Relaxed structures from a DFT study of Sn on S's site in free-standing monolayer 2H-MoS2

They can include metastable forms and reference structures, such as a clean host or a free molecule. Learned potentials proposed many of the starting structures, and made any amorphous part.

A slab (Mo36S71Sn, charge +2), relaxed in HSE06:
108
Lattice="18.902 0 0 -9.451 16.3696 0 0 0 19" pbc="T T F"
S 0.011 1.825 7.363
S 15.742 1.844 7.424
S 3.153 1.852 7.42
S -1.589 4.538 7.42
S 1.606 4.532 7.42
S 7.893 15.439 7.424
S -7.891 15.452 7.42
S 6.304 1.833 7.474
S 9.455 1.83 7.484
S 12.606 1.838 7.482
S 4.739 4.554 7.476
S 7.883 4.554 7.488
S 11.028 4.554 7.491
S 14.171 4.552 7.484
S -3.156 7.267 7.479
S 0.005 7.272 7.461
S 3.164 7.271 7.474
S 6.311 7.277 7.487
S 9.455 7.278 7.494
S 12.6 7.277 7.492
S -4.73 10.001 7.487
S -1.576 10 7.474
S 1.583 10.002 7.472
S 4.737 10.001 7.484
S 7.883 10.001 7.491
S 11.027 10.002 7.492
S -6.31 12.731 7.479
S -3.153 12.732 7.474
S 0.003 12.733 7.473
S 3.159 12.73 7.473
S 6.32 12.726 7.482
S 9.453 12.725 7.484
S -4.725 15.466 7.462
S -1.573 15.467 7.473
S 1.579 15.468 7.474
S 4.726 15.46 7.463
Mo -0.006 0.053 8.916
Mo -1.532 2.696 8.915
Mo 1.546 2.711 8.935
Mo 3.118 0.028 8.977
Mo 6.295 0.01 9.016
Mo 9.454 0.006 9.025
Mo 12.612 0.01 9.019
Mo 15.783 0.017 8.977
Mo 4.714 2.735 9.018
Mo 7.875 2.734 9.033
Mo 11.031 2.734 9.037
Mo 14.193 2.738 9.029
Mo -3.138 5.437 9.022
Mo 0.009 5.414 8.977
Mo 3.15 5.442 9.018
Mo 6.305 5.458 9.035
Mo 9.454 5.459 9.043
Mo 12.604 5.46 9.042
Mo -4.722 8.18 9.037
Mo -1.571 8.173 9.017
Mo 1.582 8.174 9.016
Mo 4.73 8.181 9.032
Mo 7.88 8.186 9.043
Mo 11.029 8.187 9.044
Mo -6.302 10.919 9.037
Mo -3.15 10.913 9.026
Mo 0.004 10.91 9.019
Mo 3.157 10.912 9.025
Mo 6.309 10.914 9.037
Mo 9.455 10.914 9.042
Mo -1.576 13.646 9.019
Mo 1.583 13.645 9.019
Mo 4.739 13.645 9.019
Mo -7.886 13.661 9.022
Mo -4.734 13.65 9.018
Mo 7.893 13.65 9.029
S 3.079 1.822 10.523
S 15.833 1.801 10.54
S -1.519 4.472 10.524
S 1.543 4.484 10.523
S 0.007 7.238 10.545
S -7.913 15.545 10.525
S -4.754 15.485 10.546
S 4.752 15.475 10.548
S 7.903 15.539 10.541
S 6.288 1.821 10.57
S 9.45 1.819 10.58
S 12.614 1.82 10.575
S 4.722 4.545 10.574
S 7.876 4.547 10.588
S 11.029 4.548 10.592
S 14.186 4.552 10.58
S -3.135 7.261 10.573
S 3.146 7.263 10.57
S 6.3 7.275 10.588
S 9.454 7.277 10.594
S 12.608 7.279 10.592
S -4.719 10.007 10.581
S -1.569 9.996 10.567
S 1.577 9.996 10.567
S 4.726 10.003 10.58
S 7.878 10.005 10.592
S 11.032 10.007 10.591
S -3.154 12.741 10.568
S 0.003 12.733 10.565
S 3.158 12.737 10.568
S 6.308 12.741 10.575
S 9.46 12.738 10.58
S -6.305 12.753 10.573
S -1.581 15.465 10.567
S 1.584 15.464 10.568
Sn -0.503 1.532 11.637

A slab (Mo36S71Sn, charge +2), relaxed in HSE06:
108
Lattice="18.902 0 0 -9.451 16.3696 0 0 0 19" pbc="T T F"
S 0.007 1.823 7.362
S 15.738 1.842 7.423
S 3.149 1.851 7.419
S -1.592 4.536 7.418
S 1.602 4.53 7.419
S 7.889 15.437 7.424
S -7.895 15.451 7.418
S 6.299 1.831 7.473
S 9.451 1.828 7.483
S 12.603 1.836 7.481
S 14.167 4.55 7.482
S 4.734 4.552 7.475
S 7.878 4.552 7.486
S 11.024 4.552 7.489
S -3.159 7.265 7.477
S 0.002 7.27 7.46
S 3.16 7.269 7.473
S 6.306 7.275 7.486
S 9.451 7.276 7.492
S 12.597 7.275 7.489
S -4.733 9.999 7.484
S -1.58 9.999 7.472
S 1.579 10 7.471
S 4.733 9.999 7.483
S 7.879 9.999 7.489
S 11.023 10 7.489
S -6.314 12.73 7.477
S -3.157 12.73 7.472
S 0 12.732 7.472
S 3.156 12.729 7.473
S 6.316 12.725 7.481
S 9.448 12.723 7.483
S -4.729 15.464 7.46
S -1.577 15.466 7.471
S 1.575 15.467 7.473
S 4.723 15.458 7.462
Mo -0.009 0.051 8.915
Mo -1.536 2.695 8.915
Mo 1.543 2.71 8.934
Mo 3.114 0.026 8.976
Mo 6.291 0.008 9.015
Mo 9.45 0.004 9.024
Mo 12.608 0.008 9.018
Mo 15.779 0.016 8.977
Mo 4.71 2.733 9.017
Mo 7.871 2.732 9.031
Mo 11.027 2.733 9.036
Mo 14.189 2.737 9.028
Mo 0.005 5.412 8.976
Mo 3.146 5.441 9.017
Mo 15.76 5.435 9.02
Mo 6.3 5.457 9.034
Mo 9.45 5.458 9.041
Mo 12.6 5.458 9.04
Mo -1.575 8.171 9.016
Mo 1.578 8.172 9.015
Mo 4.726 8.179 9.031
Mo 7.876 8.184 9.041
Mo 11.025 8.185 9.041
Mo 14.177 8.178 9.034
Mo -3.154 10.911 9.024
Mo 0 10.908 9.018
Mo 3.153 10.91 9.024
Mo 6.305 10.912 9.036
Mo 9.451 10.912 9.04
Mo 12.596 10.917 9.034
Mo -4.738 13.648 9.016
Mo -1.58 13.644 9.018
Mo 1.579 13.644 9.018
Mo 4.736 13.643 9.019
Mo 7.889 13.648 9.029
Mo 11.012 13.659 9.02
S 3.075 1.82 10.522
S 15.829 1.801 10.54
S -1.524 4.471 10.523
S 1.538 4.482 10.522
S 0.003 7.236 10.544
S -7.916 15.543 10.523
S -4.758 15.483 10.544
S 4.748 15.473 10.547
S 7.899 15.537 10.541
S 6.284 1.819 10.569
S 9.446 1.817 10.579
S 12.609 1.819 10.574
S 4.718 4.543 10.573
S 7.872 4.545 10.586
S 11.025 4.547 10.59
S 14.182 4.551 10.578
S -3.139 7.259 10.571
S 3.142 7.261 10.569
S 6.297 7.273 10.586
S 9.45 7.275 10.592
S 12.604 7.277 10.589
S -4.724 10.005 10.579
S -1.573 9.994 10.566
S 1.573 9.994 10.566
S 4.722 10.001 10.579
S 7.875 10.003 10.59
S 11.029 10.005 10.589
S -3.158 12.739 10.566
S -0.001 12.732 10.564
S 3.155 12.735 10.567
S 6.305 12.739 10.574
S 9.457 12.735 10.579
S -6.309 12.75 10.571
S -1.585 15.463 10.566
S 1.58 15.462 10.567
Sn -0.509 1.531 11.638

A slab (Mo36S71Sn, charge +1, net moment 1 μB), relaxed in HSE06:
108
Lattice="18.902 0 0 -9.451 16.3696 0 0 0 19" pbc="T T F"
S 0 1.828 7.47
S 3.18 1.823 7.5
S 15.722 1.822 7.5
S -1.588 4.554 7.523
S 1.588 4.552 7.524
S -7.899 15.453 7.531
S 7.899 15.454 7.532
S 6.312 1.821 7.562
S 9.451 1.82 7.572
S 12.59 1.821 7.562
S 4.735 4.555 7.57
S 7.879 4.553 7.58
S 11.022 4.553 7.58
S 14.167 4.555 7.57
S -3.16 7.268 7.582
S 0 7.271 7.573
S 3.16 7.267 7.582
S 6.306 7.28 7.59
S 9.451 7.281 7.593
S 12.596 7.28 7.59
S -4.734 10 7.591
S -1.579 9.995 7.582
S 1.579 9.995 7.582
S 4.734 10 7.592
S 7.88 10.006 7.597
S 11.022 10.006 7.596
S -6.315 12.729 7.584
S -3.153 12.722 7.576
S 0 12.721 7.576
S 3.154 12.722 7.577
S 6.315 12.73 7.585
S 9.451 12.732 7.59
S -4.719 15.449 7.555
S 4.72 15.449 7.556
S -1.572 15.453 7.567
S 1.573 15.453 7.567
Mo 0.002 0.07 9.037
Mo 1.584 2.684 9.008
Mo 17.317 2.686 9.008
Mo 3.135 0.015 9.073
Mo 6.299 0 9.107
Mo 12.603 0.001 9.108
Mo 15.768 0.015 9.074
Mo 4.724 2.724 9.1
Mo 7.876 2.727 9.121
Mo 11.026 2.727 9.121
Mo 14.178 2.725 9.1
Mo 0 5.421 9.088
Mo 3.149 5.435 9.116
Mo 15.752 5.436 9.115
Mo 6.303 5.455 9.131
Mo 9.451 5.457 9.135
Mo 12.598 5.455 9.13
Mo -1.577 8.17 9.125
Mo 1.577 8.17 9.126
Mo 4.727 8.178 9.139
Mo 7.877 8.187 9.144
Mo 11.025 8.187 9.144
Mo 14.175 8.179 9.138
Mo -3.152 10.908 9.132
Mo 0 10.903 9.127
Mo 3.153 10.908 9.132
Mo 6.306 10.918 9.141
Mo 9.451 10.92 9.146
Mo 12.596 10.918 9.141
Mo -4.731 13.642 9.119
Mo -1.577 13.637 9.12
Mo 1.577 13.637 9.12
Mo 4.732 13.642 9.119
Mo -7.887 13.663 9.128
Mo 7.888 13.663 9.129
Mo 0 16.367 9.117
S 3.112 1.805 10.626
S 15.791 1.806 10.626
S -1.539 4.464 10.629
S 1.538 4.462 10.629
S -7.902 15.549 10.629
S -4.745 15.474 10.642
S 4.745 15.474 10.643
S 7.904 15.549 10.629
S 6.292 1.814 10.658
S 9.451 1.813 10.668
S 12.61 1.815 10.658
S 4.724 4.532 10.663
S 7.876 4.54 10.678
S 11.027 4.54 10.678
S 14.178 4.532 10.663
S 0 7.239 10.656
S -3.145 7.253 10.674
S 3.145 7.252 10.674
S 6.3 7.269 10.687
S 9.451 7.272 10.69
S 12.602 7.269 10.687
S -4.725 10.003 10.684
S -1.574 9.992 10.675
S 1.575 9.992 10.676
S 4.725 10.003 10.685
S 7.875 10.008 10.694
S 11.027 10.008 10.693
S -3.154 12.735 10.671
S 0 12.729 10.669
S 3.154 12.735 10.671
S -6.306 12.752 10.676
S 6.307 12.752 10.677
S 9.451 12.751 10.684
S -1.58 15.46 10.662
S 1.581 15.461 10.662
Sn -0.001 2.042 11.53

A slab (Mo36S71Sn, charge +1, net moment 1 μB), relaxed in HSE06:
108
Lattice="18.902 0 0 -9.451 16.3696 0 0 0 19" pbc="T T F"
S -0.012 1.812 7.471
S 3.14 1.84 7.533
S 15.735 1.824 7.523
S 1.589 4.527 7.533
S -1.597 4.568 7.5
S -7.868 15.43 7.5
S 7.873 15.444 7.524
S 6.291 1.83 7.586
S 9.445 1.825 7.592
S 12.598 1.828 7.582
S 4.721 4.544 7.593
S 7.867 4.547 7.598
S 11.014 4.547 7.59
S 14.16 4.548 7.569
S -3.162 7.282 7.561
S 0.003 7.283 7.556
S 3.155 7.261 7.586
S 6.296 7.267 7.598
S 9.441 7.269 7.594
S 12.59 7.273 7.58
S -4.731 10 7.571
S -1.575 10.007 7.567
S 1.582 10.003 7.578
S 4.728 9.995 7.593
S 7.87 9.994 7.591
S 11.018 9.995 7.58
S -6.301 12.718 7.561
S -3.147 12.73 7.566
S 0.005 12.734 7.577
S 3.156 12.73 7.583
S 6.308 12.725 7.583
S 9.444 12.717 7.57
S -4.717 15.459 7.556
S -1.572 15.466 7.577
S 1.576 15.465 7.583
S 4.725 15.459 7.574
Mo 0.039 0.011 9.009
Mo 1.511 2.689 9.039
Mo -1.549 2.755 9.008
Mo 3.124 0.003 9.074
Mo 6.293 0.002 9.12
Mo 9.45 0.002 9.133
Mo 12.609 0.006 9.126
Mo 15.778 0.016 9.088
Mo 4.697 2.725 9.131
Mo 7.865 2.728 9.143
Mo 11.026 2.73 9.139
Mo 14.19 2.735 9.115
Mo -0.01 5.431 9.075
Mo 3.133 5.433 9.131
Mo -3.151 5.454 9.099
Mo 6.291 5.45 9.148
Mo 9.444 5.454 9.145
Mo 12.596 5.457 9.13
Mo -1.579 8.18 9.107
Mo 1.573 8.176 9.12
Mo 4.72 8.175 9.143
Mo 7.87 8.18 9.145
Mo 11.021 8.182 9.134
Mo 14.173 8.182 9.12
Mo -3.152 10.912 9.116
Mo 0 10.91 9.121
Mo 3.152 10.911 9.133
Mo 6.303 10.912 9.14
Mo 9.449 10.909 9.131
Mo 12.598 10.91 9.121
Mo -7.877 13.642 9.1
Mo -4.731 13.64 9.107
Mo -1.577 13.642 9.12
Mo 1.579 13.643 9.128
Mo 4.735 13.645 9.127
Mo 7.889 13.65 9.116
S 3.056 1.794 10.631
S 15.837 1.827 10.629
S -1.55 4.517 10.626
S 1.507 4.476 10.631
S -0.008 7.248 10.643
S -7.888 15.497 10.627
S -4.752 15.467 10.643
S 7.926 15.532 10.63
S 6.276 1.81 10.678
S 9.448 1.816 10.686
S 12.62 1.823 10.674
S 4.704 4.535 10.686
S 7.868 4.542 10.695
S 11.028 4.547 10.687
S 14.186 4.551 10.662
S -3.147 7.267 10.658
S 3.131 7.258 10.679
S 6.293 7.271 10.695
S 9.45 7.274 10.691
S 12.604 7.276 10.677
S -4.725 10.003 10.667
S -1.578 9.996 10.662
S 1.569 9.996 10.672
S 4.722 10.002 10.686
S 7.877 10.005 10.688
S 11.028 10.005 10.678
S -6.306 12.739 10.658
S -3.158 12.733 10.662
S -0.002 12.73 10.669
S 3.156 12.736 10.677
S 6.314 12.746 10.675
S 9.459 12.738 10.663
S -1.584 15.458 10.671
S 1.582 15.463 10.676
S 4.753 15.476 10.656
Sn -0.2 1.701 11.529

A slab (Mo36S71Sn, net moment 2 μB), relaxed in HSE06:
108
Lattice="18.902 0 0 -9.451 16.3696 0 0 0 19" pbc="T T F"
S -0.001 1.818 7.55
S 3.166 1.816 7.566
S 6.303 1.821 7.611
S 9.45 1.82 7.62
S 12.596 1.821 7.611
S 15.733 1.816 7.566
S 4.728 4.548 7.611
S 7.876 4.547 7.621
S 11.023 4.547 7.622
S 14.171 4.549 7.611
S -1.584 4.562 7.566
S 1.581 4.562 7.566
S -3.157 7.276 7.612
S -0.002 7.282 7.604
S 3.154 7.276 7.611
S 6.301 7.275 7.621
S 9.45 7.274 7.625
S 12.598 7.275 7.622
S -4.729 10.001 7.62
S -1.578 10.005 7.614
S 1.575 10.005 7.614
S 4.726 10.001 7.62
S 7.875 10.001 7.622
S 11.025 10.001 7.622
S -6.303 12.726 7.612
S -3.151 12.728 7.614
S -0.001 12.731 7.615
S 3.148 12.729 7.614
S 6.3 12.725 7.611
S 9.45 12.726 7.611
S -7.867 15.445 7.566
S 7.865 15.445 7.566
S -4.72 15.455 7.604
S -1.574 15.459 7.614
S 1.571 15.459 7.614
S 4.717 15.455 7.603
Mo -0.002 0.007 9.074
Mo 3.139 0.005 9.13
Mo 15.76 0.005 9.129
Mo -1.57 2.723 9.074
Mo 1.568 2.724 9.074
Mo 4.717 2.726 9.149
Mo 14.182 2.726 9.149
Mo -3.147 5.449 9.149
Mo -0.002 5.444 9.13
Mo 3.144 5.45 9.149
Mo -7.88 13.648 9.149
Mo 7.877 13.647 9.149
Mo 6.298 0 9.157
Mo 9.45 -0.001 9.164
Mo 12.601 0 9.156
Mo 7.872 2.727 9.167
Mo 11.027 2.727 9.167
Mo 6.298 5.455 9.167
Mo 9.45 5.455 9.171
Mo 12.601 5.455 9.167
Mo -1.577 8.182 9.157
Mo 1.574 8.182 9.156
Mo 4.723 8.182 9.167
Mo 7.874 8.184 9.171
Mo 11.025 8.184 9.172
Mo 14.176 8.182 9.167
Mo -3.152 10.912 9.164
Mo -0.001 10.911 9.162
Mo 3.149 10.912 9.164
Mo 6.3 10.914 9.167
Mo 9.45 10.913 9.167
Mo 12.599 10.914 9.167
Mo -4.729 13.641 9.157
Mo -1.577 13.641 9.162
Mo 1.574 13.641 9.162
Mo 4.726 13.641 9.156
S 3.098 1.813 10.676
S 6.286 1.817 10.705
S 9.45 1.816 10.713
S 12.613 1.817 10.705
S 15.801 1.813 10.676
S -1.547 4.504 10.676
S 1.545 4.505 10.676
S 4.714 4.54 10.701
S 7.871 4.544 10.717
S 11.028 4.544 10.717
S 14.186 4.54 10.702
S -3.144 7.263 10.706
S -0.001 7.258 10.691
S 3.142 7.264 10.705
S 6.296 7.273 10.717
S 9.45 7.274 10.72
S 12.603 7.273 10.717
S -4.726 10.003 10.714
S -1.575 9.998 10.709
S 1.573 9.999 10.709
S 4.723 10.003 10.713
S 7.874 10.006 10.717
S 11.025 10.006 10.717
S -6.308 12.743 10.706
S -3.155 12.734 10.709
S -0.001 12.731 10.709
S 3.152 12.734 10.708
S 6.305 12.742 10.705
S 9.45 12.743 10.702
S -7.899 15.506 10.676
S -4.741 15.467 10.691
S -1.58 15.46 10.709
S 1.578 15.46 10.708
S 4.738 15.467 10.691
S 7.895 15.505 10.676
Sn -0.001 1.818 11.45

A slab (Mo36S71Sn, charge +2), relaxed in rev-vdW-DF2:
108
Lattice="19.0201 0 0 -9.5101 16.4719 0 0 0 19" pbc="T T F"
S 0.005 1.833 7.363
S 3.17 1.859 7.436
S 15.834 1.852 7.434
S -1.605 4.569 7.431
S 1.611 4.562 7.436
S -7.94 15.542 7.431
S 7.936 15.532 7.434
S 6.338 1.842 7.496
S 9.509 1.839 7.505
S 12.679 1.846 7.5
S 4.763 4.58 7.496
S 7.927 4.58 7.508
S 11.091 4.58 7.51
S 14.254 4.579 7.5
S -3.181 7.312 7.498
S 0.001 7.318 7.481
S 3.18 7.313 7.495
S 6.345 7.32 7.508
S 9.509 7.32 7.513
S 12.674 7.32 7.51
S -4.763 10.061 7.506
S -1.591 10.061 7.495
S 1.589 10.062 7.494
S 4.762 10.061 7.504
S 7.927 10.06 7.51
S 11.092 10.061 7.51
S -6.353 12.806 7.498
S -3.177 12.809 7.496
S -0.001 12.811 7.495
S 3.175 12.808 7.495
S 6.353 12.802 7.5
S 9.508 12.8 7.5
S -4.757 15.559 7.482
S -1.587 15.562 7.495
S 1.584 15.563 7.495
S 4.751 15.554 7.482
Mo -0.007 0.053 8.942
Mo -1.542 2.712 8.943
Mo 3.132 0.026 9.013
Mo 15.882 0.018 9.011
Mo 1.543 2.721 8.965
Mo 0.004 5.445 9.012
Mo 6.33 0.008 9.058
Mo 9.509 0.005 9.067
Mo 12.688 0.008 9.059
Mo 4.737 2.749 9.059
Mo 7.919 2.749 9.074
Mo 11.096 2.75 9.077
Mo 14.279 2.751 9.064
Mo 3.164 5.473 9.058
Mo 6.34 5.491 9.076
Mo 9.508 5.491 9.083
Mo 12.677 5.492 9.08
Mo 15.858 5.469 9.058
Mo -1.586 8.221 9.058
Mo 1.587 8.223 9.057
Mo 4.756 8.229 9.074
Mo 7.925 8.234 9.082
Mo 11.093 8.235 9.083
Mo 14.263 8.229 9.077
Mo -3.174 10.979 9.067
Mo 0 10.976 9.061
Mo 3.173 10.978 9.066
Mo 6.344 10.98 9.077
Mo 9.509 10.978 9.08
Mo 12.673 10.983 9.077
Mo -4.769 13.733 9.058
Mo -1.59 13.729 9.061
Mo 1.589 13.729 9.061
Mo 4.766 13.729 9.059
Mo 7.937 13.736 9.064
Mo 11.08 13.744 9.059
S 3.086 1.83 10.579
S 6.321 1.83 10.632
S 9.506 1.829 10.642
S 12.692 1.831 10.633
S 15.933 1.815 10.589
S -1.533 4.496 10.577
S 1.542 4.503 10.579
S 4.747 4.571 10.633
S 7.921 4.573 10.649
S 14.271 4.576 10.635
S -3.16 7.302 10.632
S 0.002 7.278 10.605
S 3.161 7.305 10.631
S 6.336 7.318 10.649
S -4.754 10.066 10.642
S -1.583 10.055 10.629
S 1.583 10.056 10.629
S 4.752 10.063 10.641
S -6.351 12.83 10.632
S -3.179 12.818 10.629
S -0.001 12.811 10.627
S 3.176 12.816 10.629
S 6.346 12.821 10.633
S 9.513 12.816 10.635
S -7.969 15.642 10.578
S -4.791 15.58 10.606
S -1.595 15.56 10.629
S 1.592 15.56 10.629
S 4.784 15.573 10.606
S 7.953 15.636 10.589
S 11.094 4.575 10.651
S 9.509 7.32 10.654
S 12.681 7.321 10.651
S 7.923 10.065 10.651
S 11.096 10.067 10.651
Sn -0.388 1.601 11.637

A slab (Mo36S71Sn, charge +1, net moment 1 μB), relaxed in rev-vdW-DF2:
108
Lattice="19.0201 0 0 -9.5101 16.4719 0 0 0 19" pbc="T T F"
S -0.012 1.823 7.455
S 3.164 1.848 7.517
S 15.843 1.842 7.514
S -1.609 4.595 7.489
S 1.597 4.561 7.517
S -3.182 7.329 7.549
S 0.003 7.331 7.544
S -6.339 12.798 7.549
S -7.92 15.526 7.489
S 7.93 15.544 7.513
S -4.745 15.554 7.544
S 6.332 1.842 7.573
S 9.507 1.837 7.58
S 12.68 1.84 7.571
S 4.752 4.573 7.578
S 7.918 4.576 7.585
S 11.085 4.576 7.578
S 14.25 4.578 7.557
S 3.176 7.308 7.573
S 6.337 7.314 7.585
S 9.501 7.316 7.581
S 12.67 7.319 7.568
S -4.759 10.064 7.559
S -1.584 10.071 7.555
S 1.593 10.067 7.565
S 4.759 10.059 7.58
S 7.92 10.057 7.578
S 11.089 10.058 7.568
S -3.165 12.811 7.555
S 0.007 12.816 7.565
S 3.178 12.812 7.571
S 6.349 12.806 7.57
S 9.505 12.797 7.557
S -1.58 15.564 7.566
S 1.589 15.564 7.572
S 4.759 15.559 7.563
Mo 0.043 0.017 9.022
Mo 1.517 2.707 9.039
Mo -1.547 2.775 9.023
Mo 3.143 0 9.081
Mo 6.333 0.003 9.128
Mo 9.511 0.003 9.141
Mo 12.691 0.008 9.135
Mo 15.884 0.019 9.097
Mo 4.727 2.741 9.136
Mo 11.098 2.748 9.147
Mo 14.283 2.753 9.124
Mo -3.17 5.491 9.108
Mo -0.013 5.467 9.081
Mo 3.152 5.469 9.136
Mo 12.676 5.492 9.138
Mo -1.589 8.233 9.116
Mo 1.584 8.229 9.128
Mo 4.751 8.228 9.15
Mo 11.091 8.234 9.142
Mo 14.262 8.235 9.129
Mo -3.171 10.981 9.125
Mo 0.002 10.98 9.128
Mo 3.173 10.981 9.141
Mo 6.344 10.982 9.147
Mo 9.509 10.977 9.138
Mo 12.678 10.979 9.129
Mo -7.925 13.726 9.107
Mo -4.76 13.725 9.116
Mo -1.585 13.729 9.129
Mo 1.592 13.73 9.137
Mo 4.767 13.732 9.135
Mo 7.94 13.737 9.123
Mo 7.916 2.746 9.15
Mo 6.331 5.486 9.155
Mo 9.505 5.489 9.152
Mo 7.921 8.232 9.152
S 3.074 1.805 10.655
S 6.317 1.823 10.705
S 9.509 1.829 10.714
S 12.702 1.836 10.703
S 15.943 1.843 10.652
S -1.56 4.55 10.655
S 1.515 4.505 10.655
S 4.734 4.564 10.71
S 7.919 4.571 10.722
S 11.098 4.576 10.716
S 14.276 4.58 10.691
S -3.166 7.315 10.686
S -0.007 7.295 10.672
S 3.152 7.304 10.705
S 6.333 7.318 10.722
S 9.51 7.321 10.718
S 12.683 7.323 10.706
S -4.754 10.067 10.696
S -1.586 10.06 10.69
S 1.581 10.06 10.699
S 4.753 10.066 10.714
S 7.927 10.068 10.715
S 11.098 10.068 10.706
S -6.344 12.818 10.686
S -3.176 12.814 10.69
S 0 12.811 10.698
S 3.179 12.817 10.705
S 6.356 12.828 10.703
S 9.519 12.818 10.69
S -7.935 15.591 10.655
S -4.781 15.564 10.672
S -1.593 15.557 10.7
S 1.595 15.561 10.705
S 4.788 15.576 10.685
S 7.981 15.63 10.652
Sn -0.081 1.779 11.545

A slab (Mo36S71Sn, net moment 2 μB), relaxed in rev-vdW-DF2:
108
Lattice="19.0201 0 0 -9.5101 16.4719 0 0 0 19" pbc="T T F"
S 0 1.831 7.528
S 3.181 1.832 7.541
S 15.839 1.833 7.542
S -1.592 4.585 7.541
S 1.592 4.585 7.541
S -7.921 15.547 7.541
S 7.921 15.547 7.541
S 6.343 1.834 7.58
S 9.51 1.833 7.588
S 12.677 1.834 7.58
S 4.759 4.578 7.58
S 7.926 4.577 7.59
S 11.094 4.577 7.59
S 14.262 4.578 7.58
S -3.175 7.322 7.58
S 0 7.326 7.572
S 3.175 7.322 7.58
S 6.341 7.321 7.59
S 9.51 7.321 7.593
S 12.678 7.321 7.59
S -4.757 10.065 7.587
S -1.587 10.068 7.581
S 1.586 10.068 7.581
S 4.757 10.065 7.587
S 7.926 10.065 7.589
S 11.094 10.065 7.589
S -6.342 12.807 7.58
S -3.17 12.81 7.581
S 0 12.812 7.582
S 3.169 12.81 7.581
S 6.341 12.808 7.58
S 9.51 12.808 7.58
S -4.751 15.554 7.572
S -1.583 15.557 7.581
S 1.583 15.557 7.581
S 4.75 15.554 7.572
Mo 0 0.014 9.076
Mo 3.159 0.007 9.121
Mo 6.338 0.001 9.145
Mo 12.682 0.001 9.145
Mo 15.862 0.007 9.121
Mo -1.573 2.739 9.076
Mo 1.574 2.739 9.076
Mo 4.747 2.744 9.139
Mo 14.273 2.744 9.139
Mo -3.165 5.485 9.139
Mo 0 5.478 9.121
Mo 3.165 5.485 9.139
Mo -1.585 8.234 9.145
Mo 1.585 8.234 9.145
Mo 0 10.98 9.149
Mo -7.927 13.734 9.139
Mo -4.757 13.728 9.145
Mo -1.586 13.727 9.149
Mo 1.586 13.727 9.149
Mo 4.757 13.728 9.145
Mo 7.928 13.735 9.139
Mo 9.51 0 9.152
Mo 7.923 2.745 9.155
Mo 11.097 2.745 9.155
Mo 6.339 5.49 9.155
Mo 9.51 5.49 9.16
Mo 12.681 5.49 9.155
Mo -4.754 8.234 9.155
Mo 4.754 8.234 9.155
Mo 7.925 8.236 9.16
Mo 11.095 8.236 9.16
Mo -6.341 10.983 9.155
Mo -3.17 10.981 9.151
Mo 3.17 10.981 9.151
Mo 6.341 10.983 9.155
Mo 9.51 10.983 9.155
S 3.121 1.825 10.688
S 6.327 1.829 10.714
S 9.51 1.828 10.722
S 12.693 1.829 10.714
S 15.9 1.825 10.688
S -1.556 4.536 10.688
S 1.556 4.536 10.688
S 4.745 4.57 10.711
S 7.922 4.573 10.725
S 11.098 4.573 10.725
S 14.276 4.57 10.711
S -3.162 7.311 10.714
S 0 7.305 10.701
S 3.162 7.311 10.714
S 6.337 7.319 10.725
S 9.51 7.321 10.728
S 12.683 7.319 10.725
S -4.753 10.067 10.721
S -1.584 10.062 10.716
S 1.584 10.062 10.716
S 4.753 10.067 10.721
S 7.925 10.07 10.725
S 11.095 10.07 10.725
S -6.345 12.823 10.714
S -3.173 12.814 10.716
S 0 12.811 10.716
S 3.173 12.815 10.716
S 6.345 12.823 10.714
S 9.51 12.824 10.711
S -7.945 15.603 10.687
S -4.769 15.565 10.701
S -1.589 15.558 10.716
S 1.589 15.558 10.716
S 4.769 15.565 10.701
S 7.945 15.602 10.688
Sn 0 1.83 11.472
